Relaxed structures: amorphous SiO2/HfO2 with an oxide layer of 50% Ac and 50% Al

Each slab has the added oxide between SiO2 below and HfO2 above. Learned potentials melted, quenched and relaxed it. DFT then relaxed only its middle, for up to 12 steps.

A slab (Ac4Al4Hf24O108Si24), relaxed in r2SCAN:
164
Lattice="10.5 0 0 0 10.5 0 0 0 30" pbc="T T F"
O 5.676 0.878 5.493
O 5.989 3.707 5.625
O 4.788 8.552 5.709
O 7.83 5.786 5.901
O 5.156 6.067 6.256
O -0.001 6.681 6.348
Si 5.198 10.013 6.312
Si 5.959 2.256 6.375
Si 6.423 5.077 6.401
O 2.629 6.923 6.388
Si 4.192 7.309 6.615
O 8.448 8.192 6.749
O 2.158 2.069 6.77
O 1.403 4.589 6.765
Si 8.938 6.659 6.755
O 8.978 0.225 6.983
O 7.445 2.252 6.999
O 3.774 10.405 6.981
Si 1.363 6.176 7.088
O 10.113 2.678 7.291
O 6.44 9.789 7.333
O 4.737 2.256 7.475
Si 1.163 3.161 7.451
Si 8.029 9.513 7.541
Si 3.377 1.341 7.565
Si 8.837 1.728 7.596
O 6.666 4.734 7.995
O 4.245 7.67 8.213
O 8.926 6.031 8.266
O 1.363 6.406 8.716
O 6.693 7.176 8.836
Si 7.486 5.762 8.949
O 1.645 3.34 9.007
O 2.813 1.052 9.063
O 8.643 1.626 9.203
O 8.263 9.516 9.152
Si 5.213 7.354 9.453
Si 2.545 2.399 9.973
O 4.697 5.906 9.986
Si 8.264 0.339 10.151
Si 0.968 5.981 10.252
O 3.805 3.351 10.408
O 7.644 5.253 10.46
O 10.235 4.954 10.558
O 5.261 8.51 10.563
O 6.899 0.996 10.841
Si 3.834 4.914 10.916
O 2.275 5.349 10.997
O 0.669 7.379 11.029
O 1.806 1.804 11.278
Si 8.85 4.668 11.399
O 9.185 10.476 11.436
O 8.502 3.065 11.636
O 3.724 10.46 11.559
Si 4.348 8.985 11.802
O 3.125 7.917 11.925
Si 7.242 2.058 12.035
Si 2.298 0.514 12.13
O 1.28 9.742 12.11
Si 1.513 8.125 12.185
O 4.503 5.071 12.381
O 6.046 2.968 12.592
O 8.869 5.272 12.875
Si 9.065 0.07 13.106
O 5.244 8.95 13.144
O 7.811 1.164 13.266
Si 5.213 4.054 13.477
O 2.466 0.945 13.653
O 1.19 7.638 13.674
O 8.915 9.145 13.824
O 10.26 0.872 13.857
O 3.926 3.426 14.187
O 6.056 4.929 14.533
Ac 7.917 6.928 14.495
Al 2.618 2.402 14.62
Ac 9.388 3.19 14.586
Si 5.009 9.478 14.689
O 5.272 0.554 14.827
O 1.333 3.596 14.799
Ac 2.51 5.847 14.83
Ac 1.114 9.762 15.206
O 3.542 8.937 15.264
O 5.999 8.623 15.656
O 9.44 5.327 15.758
O 2.634 1.526 16.127
O 7.889 1.752 16.066
Hf 5.914 1.376 16.546
O 4.305 6.252 16.51
O 5.404 3.226 16.622
Al 5.66 5.003 16.599
O 7.028 6.209 16.566
O 1.226 6.523 16.608
O 0.216 0.506 17.129
Hf 4.521 8.192 17.144
O 10.119 3.044 17.174
Hf 0.025 5.191 17.394
Hf 1.484 2.085 17.547
O 4.621 10.458 17.509
Hf 8.968 1.361 17.726
O 7.059 0.628 18.16
O 1.735 4.038 18.165
O 5.937 5.046 18.455
Hf 7.469 6.571 18.451
O 9.016 7.841 18.484
O 2.967 8.678 18.501
O 5.864 8.068 18.596
O 9.034 5.179 18.849
O 2.346 1.462 19.189
Hf 3.839 0.187 19.299
O 9.149 0.023 19.403
O 8.521 2.385 19.438
O 1.54 6.181 19.66
O 5.305 1.289 19.939
Hf 7.196 0.872 20.112
Hf 1.994 4.361 20.13
Hf 9.214 8.793 20.142
Al 8.953 3.948 20.156
Hf 2.445 7.8 20.23
Hf 5.566 5.044 20.379
O 4.262 6.744 20.443
O 6.9 6.705 20.428
Al 5.64 8.031 20.463
O 0.179 3.824 20.738
O 0.618 8.726 20.743
O 7.191 9.303 20.747
O 3.871 3.979 20.753
O 4.125 9.202 20.763
O 7.311 4.014 20.858
O 2.148 0.062 22.457
O 5.648 0.065 22.458
O 9.14 0.067 22.458
O 2.149 5.312 22.456
O 5.646 5.315 22.456
O 9.14 5.316 22.457
O 2.153 2.786 22.648
O 2.153 8.036 22.649
O 5.653 2.788 22.654
O 9.152 2.79 22.654
O 5.653 8.039 22.654
O 9.151 8.04 22.654
Hf 0.402 3.902 22.94
Hf 3.902 3.903 22.941
Hf 7.401 3.906 22.943
Hf 0.403 9.152 22.941
Hf 3.904 9.153 22.942
Hf 7.401 9.156 22.945
Hf 2.153 1.317 24.041
Hf 5.652 1.318 24.044
Hf 9.151 1.32 24.043
Hf 2.153 6.566 24.039
Hf 5.653 6.566 24.042
Hf 9.151 6.569 24.042
O 0.399 0.023 24.41
O 3.903 0.023 24.413
O 7.398 0.026 24.418
O 0.399 5.273 24.409
O 3.902 5.272 24.412
O 7.397 5.276 24.415
O 0.405 2.464 24.467
O 3.9 2.465 24.468
O 7.404 2.468 24.469
O 0.405 7.714 24.466
O 3.902 7.714 24.468
O 7.404 7.717 24.47

A slab (Ac4Al4Hf24O108Si24), relaxed in r2SCAN:
164
Lattice="10.5 0 0 0 10.5 0 0 0 29" pbc="T T F"
O 1.223 1.496 5.182
O 0.797 4.043 5.175
O 8.543 4.627 5.151
O 10.306 6.548 5.173
O 5.775 4.204 5.412
O 3.434 2.932 5.467
O 0.224 9.252 5.511
Si 10.056 5 5.656
Si 1.808 2.898 5.791
Si 1.114 0.074 5.964
Si 7.151 4.893 5.975
O 6.842 6.506 6.007
O 2.092 7.518 6.003
O 2.669 10.062 6.017
Si 0.482 7.724 6.055
O 4.549 8.046 6.313
Si 4.738 3.371 6.369
Si 3.081 8.616 6.651
Si 5.918 7.465 6.944
O 5.706 2.26 7.14
O 0.391 0.531 7.332
O 10.038 4.964 7.287
O 1.788 3.089 7.429
O 7.397 4.171 7.422
O 6.677 8.809 7.426
O 8.363 1.619 7.517
O 4.088 4.281 7.566
O 0.072 7.45 7.631
Si 7.131 2.637 7.906
Si 9.507 0.617 8.139
O 5.611 6.534 8.237
O 2.691 8.867 8.216
O 8.942 9.605 8.244
Si 2.647 4.184 8.301
O 1.87 5.605 8.291
Si 0.286 5.98 8.311
Si 7.537 9.067 8.772
O 7.147 2.747 9.505
O 7.431 7.632 9.648
Si 2.606 9.711 9.607
O 1.82 0.644 9.696
O 9.722 1.03 9.674
O 6.938 10.212 9.702
O 3.243 3.926 9.806
O 10.277 5.649 9.813
Si 5.983 6.836 9.79
O 0.658 3.101 10.09
O 4.114 10.083 10.115
Si 0.601 1.51 10.343
O 5.684 5.374 10.416
O 1.909 8.701 10.7
Si 4.483 4.306 10.816
Si 10.285 4.332 10.807
O 5.126 7.812 10.814
O 8.756 3.893 11.049
O 5.392 2.988 11.132
Si 7.24 3.134 11.127
Al 7.484 0.094 11.269
Si 4.768 9.294 11.375
O 0.376 1.156 11.918
O 7.46 1.689 11.898
O 8.874 9.697 11.918
O 0.645 4.593 12.146
O 3.731 4.78 12.147
O 6.029 9.956 12.191
Si 2.116 8.667 12.32
O 3.586 9.39 12.531
O 6.9 3.99 12.662
Si 10.123 10.429 12.684
Al 2.216 4.324 12.856
O 2.319 7.213 12.961
O 0.811 9.356 13.014
Ac 5.209 1.97 13.425
O 2.732 2.771 13.603
Si 7.729 4.58 13.918
O 8.259 6.106 13.878
O 9.354 0.462 14.008
Ac 7.525 8.496 14.11
O 8.981 3.581 14.33
O 2.071 5.147 14.428
Si 2.698 6.702 14.491
Al 9.513 1.995 14.825
O 4.303 6.656 14.777
O 6.635 4.507 15.181
O 0.689 1.709 15.504
O 6.482 1.858 15.486
Hf 2.498 2.71 15.568
Ac 10.341 5.991 15.588
O 1.767 7.41 15.558
O 3.868 1.325 15.718
O 6.107 9.415 15.658
O 8.853 7.993 16.047
Hf 5.087 5.548 16.258
O 3.857 4.096 16.361
O 8.905 1.863 16.503
Hf 5.513 0.449 16.731
Hf 7.288 3.166 16.864
Al 10.437 1.211 17.057
O 1.365 3.718 17.083
O 9.005 4.52 17.075
O 10.367 10.05 17.553
O 6.421 4.869 17.681
O 3.994 6.325 17.766
Hf 8.513 8.804 17.814
O 7.356 10.393 18.019
O 6.043 2.057 18.102
O 0.699 5.759 18.092
Hf 2.716 4.788 18.238
O 4.215 10.398 18.201
Hf 10.118 3.886 18.527
O 7.214 7.43 18.505
O 0.293 1.89 18.619
O 3.398 3.14 19.022
O 8.195 3.141 19.023
Hf 7.349 5.638 19.283
O 9.746 8.36 19.348
Ac 4.27 7.979 19.529
O 1.818 8.478 19.488
Hf 0.503 10.19 19.473
Hf 7.483 1.292 19.567
Hf 3.981 1.368 19.582
Hf 0.602 6.918 19.726
O 9.392 5.418 19.986
O 2.292 0.459 20.149
O 2.292 5.687 20.079
O 9.172 0.312 20.151
O 5.752 0.5 20.237
O 5.693 5.737 20.2
O 0.502 1.668 21.794
O 4.009 1.664 21.789
O 7.514 1.664 21.789
O 0.512 6.92 21.803
O 4.018 6.919 21.794
O 7.513 6.917 21.798
O 0.509 4.394 21.992
O 4.013 4.391 21.98
O 7.512 4.39 21.989
O 0.507 9.639 21.995
O 4.008 9.639 21.988
O 7.512 9.636 21.99
Hf 2.258 0.256 22.277
Hf 5.761 0.253 22.271
Hf 9.258 0.257 22.278
Hf 2.263 5.51 22.278
Hf 5.762 5.508 22.277
Hf 9.26 5.509 22.284
Hf 0.508 2.921 23.378
Hf 4.011 2.921 23.371
Hf 7.509 2.917 23.375
Hf 0.509 8.172 23.388
Hf 4.011 8.17 23.381
Hf 7.51 8.169 23.385
O 2.258 1.629 23.745
O 5.761 1.625 23.741
O 9.256 1.626 23.752
O 2.263 4.069 23.8
O 5.757 4.067 23.801
O 9.258 4.068 23.808
O 2.268 6.878 23.753
O 5.761 6.875 23.754
O 9.259 6.877 23.76
O 2.26 9.321 23.808
O 5.76 9.319 23.804
O 9.258 9.32 23.812

A slab (Ac4Al4Hf24O108Si24), relaxed in r2SCAN:
164
Lattice="10.5 0 0 0 10.5 0 0 0 29" pbc="T T F"
O 5.078 5.465 5.25
O 4.267 8.167 5.196
O 4.216 2.88 5.325
O 3.462 0.288 5.439
O 9.48 2.924 5.636
O 1.594 2.156 5.718
O 6.843 3.628 5.689
O 1.657 8.867 5.835
Si 5.261 3.991 5.95
Si 5.203 6.975 5.875
Si 3.259 9.254 5.947
Si 3.172 1.799 5.995
O 6.788 7.422 5.978
O 10.28 0.239 6.072
O 8.656 5.58 6.159
O 9.494 8.159 6.207
Si 0.085 1.847 6.268
Si 8.335 3.964 6.263
Si 8.275 7.118 6.639
Si 0.212 9.227 6.559
O 4.516 6.729 7.315
O 3.715 9.208 7.517
O 3.427 1.845 7.606
O 4.916 3.97 7.562
O 8.313 3.641 7.844
O 0.013 2.103 7.869
O 0.502 9.185 8.177
O 8.092 7.309 8.26
Si 3.869 7.798 8.315
Si 4.4 2.756 8.535
Si 9.313 2.744 8.737
O 2.362 7.375 8.743
O 5.733 1.923 8.93
Si 1.149 8.218 9.321
O 8.312 1.651 9.376
O 10.398 7.327 9.748
O 3.579 3.283 9.812
Si 8.78 7.072 9.754
O 4.523 8.034 9.769
O 10.089 3.526 9.915
Si 6.839 1.775 10.046
O 8.592 5.545 10.26
O 2.032 8.964 10.543
O 6.592 0.449 10.918
O 8.182 8.047 10.893
O 6.702 3.045 11.075
Si 9.663 4.608 11.081
Si 3.576 8.395 11.064
Si 3.214 3.117 11.402
O 9.115 0.178 11.593
Ac 0.822 0.71 11.673
O 3.746 1.582 11.735
O 1.685 3.037 11.83
O 4.433 9.529 11.826
O 3.322 7.06 11.941
O 0.215 5.339 11.978
Si 7.65 0.234 12.122
O 3.914 4.402 12.131
O 8.937 3.595 12.227
Si 7.413 3.123 12.532
Si 8.24 8.072 12.534
Si 3.843 0.266 12.731
Si 3.77 5.822 12.897
O 7.62 6.655 13.008
O 7.27 9.385 12.958
O 7.438 1.58 13.136
O 9.659 8.314 13.241
O 2.438 10.119 13.177
O 6.799 4.165 13.584
O 5.173 6.211 13.581
O 0.334 1.486 13.772
O 4.673 0.806 14.006
Ac 0.489 3.94 13.991
Si 6.68 5.765 13.986
O 2.681 5.747 14.132
O 3.077 3.393 15.001
Al 9.743 8.299 14.994
Al 3.783 1.79 15.301
Al 0.75 0.835 15.353
Ac 6.779 0.297 15.524
O 7.099 5.992 15.502
Si 3.014 4.91 15.609
O 10.018 6.663 15.644
O 8.127 8.698 15.624
O 2.48 0.693 15.656
Ac 2.852 8.707 15.687
O 0.282 9.587 15.683
O 0.035 2.252 16.161
O 4.221 5.721 16.245
O 5.034 9.343 16.229
O 5.185 2.067 16.269
O 1.559 5.018 16.351
Al 7.704 7.273 16.522
Hf 0.076 5.924 17.488
O 1.15 7.769 17.705
O 6.424 7.417 17.775
O 9.016 0.478 17.924
O 8.981 7.389 17.879
O 1.036 0.451 18.035
O 6.392 0.483 17.968
O 6.406 4.076 17.958
O 9.463 4.167 17.975
O 3.803 7.668 18.007
Hf 10.268 2.164 18.116
O 3.84 3.94 18.071
O 3.867 0.494 18.151
Hf 5.105 5.683 18.16
Hf 5.187 2.3 18.292
Hf 5.129 9.294 18.32
Hf 10.4 9.321 18.292
O 1.395 5.678 19.14
O 1.375 2.518 19.302
Hf 7.727 0.513 19.529
Hf 2.476 0.554 19.525
Hf 7.864 4.111 19.467
Hf 2.453 7.532 19.47
Hf 2.581 4.075 19.586
Hf 7.74 7.411 19.583
O 6.663 2.293 19.714
O 6.557 5.783 19.731
O 6.625 9.193 19.721
O 1.321 9.233 19.768
O 9.135 2.261 19.914
O 3.873 5.824 19.922
O 9.156 9.245 19.924
O 3.85 2.268 20.016
O 9.077 5.81 20.027
O 3.837 9.266 20.002
O 2.716 0.531 21.637
O 7.965 0.528 21.638
O 2.716 4.029 21.639
O 7.963 4.031 21.639
O 2.715 7.53 21.637
O 7.966 7.526 21.637
O 5.243 0.531 21.838
O 10.495 0.527 21.837
O 5.243 4.033 21.837
O 10.493 4.025 21.838
O 5.244 7.531 21.836
O 10.494 7.528 21.835
Hf 4.133 2.281 22.122
Hf 9.382 2.276 22.123
Hf 4.132 5.782 22.122
Hf 9.383 5.777 22.122
Hf 4.133 9.28 22.122
Hf 9.384 9.279 22.122
Hf 1.471 0.526 23.225
Hf 6.718 0.529 23.225
Hf 1.469 4.025 23.225
Hf 6.718 4.03 23.226
Hf 1.468 7.526 23.224
Hf 6.721 7.529 23.224
O 0.325 2.276 23.65
O 2.767 2.278 23.595
O 8.013 2.278 23.594
O 0.326 5.777 23.647
O 2.767 5.78 23.596
O 5.576 5.783 23.649
O 8.017 5.781 23.597
O 0.325 9.277 23.649
O 2.767 9.278 23.595
O 5.575 9.279 23.649
O 8.016 9.281 23.594
O 5.573 2.283 23.65

A slab (Ac4Al4Hf24O108Si24), relaxed in r2SCAN:
164
Lattice="10.5 0 0 0 10.5 0 0 0 29" pbc="T T F"
O 6.141 0.869 5.348
O 5.346 5.989 5.527
O 4.824 8.987 5.469
O 8.602 1.873 5.635
O 6.362 3.542 5.575
O 3.577 0.885 5.969
Si 7.016 2.098 5.975
Si 4.957 0.007 6.076
O 0.947 1.643 6.109
O 10.083 3.88 6.098
Si 5.143 7.518 6.136
O 1.465 5.712 6.203
O 9.335 6.486 6.159
Si 9.977 2.309 6.444
Si 5.979 4.816 6.505
O 6.708 7.78 6.617
Si 10.425 5.354 6.654
Si 2.174 0.802 6.789
O 1.809 9.721 6.761
Si 7.979 6.825 7.035
O 3.753 7.246 6.999
O 7.331 5.355 7.224
Si 2.366 6.455 7.353
O 6.782 2.084 7.588
O 5.356 10.391 7.674
O 5.014 4.557 7.785
O 1.222 7.476 7.899
O 9.706 1.882 7.99
Si 1.21 9.049 8.108
O 10.347 5.186 8.27
Si 6.513 0.741 8.445
O 2.41 1.189 8.385
O 8.545 7.534 8.354
O 10.334 9.829 8.384
O 2.702 5.34 8.48
O 7.905 10.429 8.463
Si 9.359 0.531 8.825
Si 4.13 4.897 9.101
O 2.075 9.365 9.452
Si 3.004 0.17 9.604
O 6.28 1.366 9.91
Si 9.884 5.225 9.851
Si 8.124 7.739 9.877
O 4.447 9.92 9.876
O 3.836 3.595 10.121
O 4.712 6.006 10.116
O 6.597 8.26 10.077
O 8.503 6.209 10.314
O 9.583 0.939 10.354
O 0.625 5.994 10.572
O 9.395 3.963 10.66
O 9.106 8.735 10.66
O 2.906 1.175 10.848
Si 5.417 9.078 10.869
Si 3.593 2.554 11.358
Si 6.301 1.236 11.517
Si 4.373 6.445 11.682
O 4.567 8.049 11.719
Si 9.362 1.125 11.907
O 6.097 10.174 11.876
O 5.084 2.195 12.025
O 2.795 6.232 12.023
Si 1.191 6.511 11.999
O 0.742 8.095 12.093
O 7.778 1.632 12.167
Si 9.698 8.62 12.183
O 10.373 2.15 12.633
O 2.557 2.938 12.561
Ac 8.186 5.07 12.577
O 5.458 5.7 12.627
O 9.557 10.2 12.717
O 8.783 7.643 13.059
O 0.451 5.709 13.197
Si 1.274 2.382 13.478
O 1.629 1.026 14.278
O 8.166 3.604 14.422
Al 5.384 5.884 14.469
O 1.075 3.469 14.629
O 4.407 7.334 14.555
Al 0.756 5.165 14.857
O 7.125 6.01 14.944
O 1.124 8.484 15.022
Ac 8.135 1.346 15.105
O 4.8 4.453 15.175
Ac 8.73 7.971 15.594
Ac 3.841 2.51 15.685
O 2.142 5.813 15.723
Hf 2.97 7.807 15.697
O 5.973 1.498 15.753
Al 8.067 4.721 15.764
O 9.761 5.424 15.769
O 7.022 9.63 15.763
Hf 1.177 10.272 15.874
O 3.223 9.884 16.134
O 9.733 10.242 16.511
Hf 6.17 0.054 17.314
O 8.242 3.889 17.305
O 3.766 7.004 17.407
O 1.506 1.243 17.466
O 8.31 6.619 17.6
O 7.922 1.216 17.656
Hf 2.528 5.376 17.742
O 1.457 9.123 17.668
O 4.467 1.281 17.79
O 0.794 6.537 17.844
O 1.006 3.963 17.89
O 3.655 3.782 18.057
Hf 9.764 5.142 18.094
O 4.847 9.302 18.298
Hf 3.003 10.342 18.29
Al 9.087 10.353 18.276
O 7.549 9.356 18.372
Hf 0.85 2.322 19.103
Hf 7.854 2.662 19.139
O 9.766 8.928 19.205
Hf 4.698 2.595 19.324
O 6.256 3.774 19.267
Hf 4.368 7.639 19.272
Hf 8.024 7.644 19.264
Hf 0.976 7.929 19.258
O 9.771 1.064 19.486
O 9.636 3.617 19.478
O 6.256 1.221 19.714
O 2.68 1.382 19.745
O 2.739 6.275 19.666
O 6.179 6.837 19.686
O 9.679 6.393 19.78
O 2.766 8.937 19.758
O 0.962 2.367 21.377
O 4.455 2.369 21.375
O 7.963 2.366 21.374
O 0.961 7.616 21.372
O 4.456 7.618 21.372
O 7.963 7.616 21.37
O 0.966 5.088 21.568
O 4.463 5.092 21.567
O 7.965 5.09 21.562
O 0.965 10.34 21.567
O 4.463 10.344 21.566
O 7.965 10.341 21.568
Hf 2.713 0.961 21.86
Hf 6.215 0.958 21.858
Hf 9.716 0.958 21.86
Hf 2.714 6.209 21.859
Hf 6.216 6.208 21.854
Hf 9.716 6.207 21.855
Hf 0.965 3.623 22.961
Hf 4.464 3.626 22.959
Hf 7.966 3.624 22.955
Hf 0.964 8.871 22.957
Hf 4.463 8.875 22.956
Hf 7.965 8.871 22.955
O 2.713 2.333 23.332
O 6.213 2.334 23.326
O 9.715 2.331 23.33
O 2.711 7.583 23.328
O 6.214 7.582 23.322
O 9.713 7.58 23.325
O 2.716 4.775 23.388
O 6.217 4.774 23.382
O 9.713 4.774 23.384
O 2.715 10.024 23.386
O 6.214 10.022 23.385
O 9.715 10.021 23.387

A slab (Ac4Al4Hf24O108Si24), relaxed in r2SCAN:
164
Lattice="10.5 0 0 0 10.5 0 0 0 29" pbc="T T F"
O 1.266 4.502 5.183
O 0.423 7.21 5.292
O 9.204 5.132 5.36
O 2.024 1.841 5.509
O 6.231 4.824 5.548
O 7.524 7.031 5.617
O 1.295 9.807 5.577
Si 0.225 5.643 5.748
O 9.134 9.117 5.732
O 6.347 9.361 5.698
O 3.734 3.728 5.892
Si 2.143 3.384 6.012
Si 7.704 5.474 5.955
Si 0.193 8.676 6.017
O 3.873 10.435 6.101
Si 2.305 0.413 6.242
Si 7.675 8.526 6.179
Si 4.957 4.532 6.577
Si 5.14 9.681 6.774
O 4.251 5.845 7.215
O 0.579 5.734 7.342
O 7.866 5.01 7.503
O 4.654 8.32 7.513
O 1.551 3.405 7.554
O 0.396 8.59 7.608
O 2.048 0.667 7.826
O 5.615 3.677 7.794
O 7.579 8.41 7.804
O 5.914 10.472 7.975
O 7.849 2.363 8.243
Si 7.139 3.821 8.323
Si 4.088 7.032 8.303
Si 1.022 4.642 8.466
O 2.556 7.418 8.653
Si 7.001 9.549 8.798
O 10.335 1.419 8.883
Si 1.189 8.236 8.957
O 8.292 10.478 9.055
Si 1.262 0.734 9.238
Si 8.772 1.474 9.266
O 4.94 6.489 9.547
O 1.355 9.683 9.698
O 6.821 4.312 9.814
O 0.692 4.579 9.93
O 0.36 7.378 10.053
O 6.703 9.044 10.294
Si 6.098 5.668 10.365
O 7.405 6.605 10.407
O 1.849 1.624 10.459
O 8.609 1.988 10.783
Si 7.448 7.949 11.271
Si 0.048 7.496 11.66
O 5.486 5.329 11.792
O 8.979 8.014 11.797
O 6.157 2.479 11.934
Si 1.898 2.19 11.974
O 2.105 3.808 11.98
Si 7.791 2.345 12.123
O 0.31 5.995 12.403
O 0.94 8.536 12.448
O 6.433 7.854 12.504
O 8.048 3.863 12.723
Al 6.264 4.12 12.692
O 2.983 1.42 12.856
O 0.529 1.882 12.909
Si 1.515 4.995 12.907
O 4.106 9.381 13.023
O 7.898 1.175 13.24
O 2.735 5.864 13.492
Si 5.329 8.478 13.496
Ac 5.075 1.319 13.961
Ac 1.896 9.772 14.1
O 0.844 4.131 14.177
O 5.702 3.77 14.276
Si 0.452 2.546 14.413
O 4.803 7.255 14.442
O 6.24 9.503 14.396
Al 8.545 1.087 14.831
Si 3.417 6.492 14.837
O 9.439 2.632 15.021
Ac 9.237 5.315 15.234
O 9.779 10.384 15.168
O 2.391 7.611 15.431
O 1.272 1.672 15.504
O 10.109 7.742 15.818
O 3.757 5.375 15.937
O 6.993 5.669 15.923
O 4.166 10.375 16.034
O 7.32 0.792 16.071
Hf 5.445 4.272 16.158
Al 9.142 9.13 16.205
O 4.38 2.506 16.256
Hf 5.97 9.564 16.364
O 7.646 8.316 16.554
O 0.866 5.347 16.805
Hf 1.119 7.202 17.024
Hf 0.506 0.999 17.351
O 6.69 3.254 17.541
O 1.828 9.953 17.533
Hf 3.811 1.21 17.683
O 8.875 5.484 17.721
O 9.281 10.21 17.709
Hf 7.233 6.616 17.781
O 5.37 8.102 17.785
O 5.852 0.31 18.046
O 5.46 5.562 18.006
O 1.971 2.019 18.109
Hf 7.644 1.542 18.223
O 9.573 2.411 18.152
O 2.661 7.151 18.334
Ac 2.215 4.31 18.796
Al 4.326 6.831 18.794
O 0.273 8.018 18.812
O 4.363 2.756 18.961
Hf 9.057 4.229 19.326
O 7.538 8.123 19.272
Hf 5.8 3.989 19.446
Hf 2.254 9.082 19.421
Hf 9.312 9.195 19.503
Hf 5.77 9.319 19.497
O 3.783 0.033 19.576
O 7.494 2.8 19.807
O 7.425 5.428 19.811
O 7.59 0.127 19.865
O 0.263 5.084 19.873
O 4.12 5.401 19.931
O 0.509 10.416 19.886
O 4.169 8.126 19.995
O 2.223 4.168 21.534
O 5.726 4.159 21.537
O 9.223 4.163 21.535
O 2.218 9.414 21.534
O 5.724 9.41 21.539
O 9.214 9.413 21.538
O 2.223 1.438 21.736
O 5.723 1.434 21.743
O 9.221 1.438 21.738
O 2.221 6.69 21.72
O 5.72 6.684 21.728
O 9.218 6.687 21.724
Hf 0.47 0.323 22.023
Hf 3.971 0.323 22.03
Hf 7.472 0.321 22.031
Hf 0.469 5.573 22.012
Hf 3.969 5.571 22.018
Hf 7.47 5.568 22.018
Hf 2.223 2.909 23.12
Hf 5.725 2.906 23.125
Hf 9.225 2.909 23.122
Hf 2.219 8.154 23.113
Hf 5.721 8.151 23.118
Hf 9.219 8.152 23.116
O 0.472 4.198 23.485
O 3.97 4.197 23.49
O 7.475 4.196 23.492
O 0.471 7.002 23.54
O 3.967 7.002 23.544
O 7.47 7 23.544
O 0.466 9.443 23.488
O 3.966 9.442 23.492
O 7.468 9.44 23.498
O 0.474 1.758 23.551
O 3.972 1.757 23.556
O 7.474 1.755 23.559

A slab (Ac4Al4Hf24O108Si24), relaxed in r2SCAN:
164
Lattice="10.5 0 0 0 10.5 0 0 0 29" pbc="T T F"
O 4.432 2.27 5.147
O 1.666 3.479 5.264
O 6.175 0.134 5.432
O 9.395 3.806 5.491
O 7.003 2.709 5.565
O 8.606 9.774 5.816
Si 5.783 1.675 5.874
Si 3.135 2.977 5.88
O 7.207 5.324 6.107
O 6.801 7.912 6.089
O 0.163 8.031 6.139
Si 0.353 3.848 6.215
Si 7.929 3.869 6.217
Si 7.053 9.508 6.258
O 0.58 0.2 6.372
O 3.737 4.37 6.445
O 2.503 6.864 6.592
Si 10.016 9.482 6.555
O 0.433 5.36 6.832
O 2.725 1.775 6.885
Si 6.63 6.561 6.994
Si 0.928 6.899 7.045
Si 3.577 5.791 7.191
O 5.041 6.431 7.282
Si 1.262 1.297 7.375
O 0.365 2.667 7.362
O 5.627 1.62 7.508
O 8.175 3.65 7.804
O 6.676 9.743 7.831
O 9.646 9.429 8.123
O 7.392 6.573 8.438
Si 6.426 0.661 8.566
O 2.892 5.455 8.622
O 0.65 7.372 8.6
O 1.536 0.612 8.804
O 7.923 1.244 8.829
Si 8.359 2.779 9.182
Si 10.183 8.524 9.326
O 5.901 8.309 9.649
Si 7.277 7.462 9.79
O 3.394 9.327 9.795
O 5.61 0.316 9.961
O 9.73 2.597 10.142
O 8.808 8.046 10.054
Si 2.046 10.293 10.076
O 7.257 3.493 10.159
O 0.795 9.193 10.321
Si 4.951 9.368 10.439
Ac 2.672 6.774 10.489
O 4.28 5.135 10.98
O 2.403 0.871 11.147
O 6.94 6.707 11.155
Si 9.901 2.279 11.772
Si 7.24 3.473 11.773
O 4.799 8.725 11.915
O 8.334 2.405 12.245
O 5.718 3.22 12.324
Si 4.589 4.418 12.315
O 1.513 5.754 12.284
O 0.587 3.254 12.426
O 7.809 4.826 12.462
O 10.224 0.886 12.559
Si 6.95 6.175 12.638
Si 1.609 4.399 13.044
O 3.229 3.842 13.083
O 5.453 5.63 13.214
O 2.398 9.149 13.223
Ac 2.387 0.926 13.418
Al 4.036 8.889 13.592
O 7.435 7.28 13.708
O 4.753 0.001 13.864
Al 9.561 0.622 14.215
O 8.489 9.71 14.443
O 1.315 4.453 14.687
O 8.52 1.954 14.774
Si 8.147 8.196 14.898
O 7.965 4.869 15.087
O 0.489 0.668 15.197
O 4.141 7.961 15.242
Ac 6.021 0.363 15.614
Si 8.191 3.307 15.554
O 9.338 7.346 15.587
Ac 5.52 5.834 15.759
O 2.512 2.37 15.991
Si 2.113 3.958 15.997
O 6.905 8.339 15.974
O 6.735 2.948 16.247
O 3.23 10.411 16.191
O 3.578 4.543 16.385
Al 8.963 5.755 16.36
Al 1.664 0.708 16.47
O 9.364 3.74 16.634
Hf 3.364 8.649 17.097
O 1.382 4.139 17.48
O 7.576 6.17 17.52
O 1.235 9.694 17.47
O 5.268 9.5 17.644
O 10.021 6.126 17.762
O 1.873 7.24 17.799
O 5.015 1.585 17.87
O 4.878 7.008 17.866
O 8.504 1.418 17.979
O 1.426 1.666 18.049
O 8.602 8.943 18.042
Hf 3.441 2.94 18.149
Hf 6.728 8.111 18.106
Hf 0.001 8.189 18.057
Hf 6.808 2.708 18.294
Hf 10.178 2.954 18.396
O 5.334 4.094 18.481
O 8.204 3.864 19.057
Hf 1.516 5.736 19.226
O 3.246 9.627 19.201
Hf 4.991 0.174 19.411
O 3.1 4.446 19.413
Hf 8.694 5.727 19.383
Hf 8.579 0.061 19.482
Hf 1.559 0.219 19.482
Hf 4.784 5.775 19.49
O 10.411 9.56 19.648
O 10.493 4.415 19.681
O 6.742 9.533 19.655
O 6.699 1.559 19.938
O 10.216 1.582 19.942
O 3.323 1.665 19.856
O 6.779 6.735 19.852
O 10.341 7.03 19.911
O 3.194 6.854 20.003
O 1.525 0.456 21.568
O 5.027 0.459 21.567
O 8.533 0.455 21.568
O 1.524 5.705 21.569
O 5.023 5.708 21.567
O 8.533 5.707 21.568
O 1.525 2.984 21.764
O 5.021 2.987 21.761
O 8.522 2.984 21.766
O 1.521 8.234 21.767
O 5.021 8.235 21.764
O 8.519 8.233 21.766
Hf 3.272 1.872 22.051
Hf 6.771 1.874 22.052
Hf 10.273 1.871 22.051
Hf 3.27 7.123 22.053
Hf 6.769 7.122 22.054
Hf 10.271 7.121 22.054
Hf 1.524 4.457 23.153
Hf 5.022 4.458 23.151
Hf 8.525 4.457 23.152
Hf 1.522 9.708 23.153
Hf 5.022 9.709 23.153
Hf 8.522 9.707 23.153
O 3.272 0.503 23.524
O 6.774 0.502 23.522
O 10.274 0.501 23.526
O 3.272 5.753 23.526
O 6.773 5.752 23.523
O 10.275 5.752 23.528
O 3.274 3.312 23.577
O 6.77 3.312 23.577
O 10.274 3.311 23.575
O 3.273 8.563 23.578
O 6.768 8.561 23.581
O 10.27 8.561 23.578
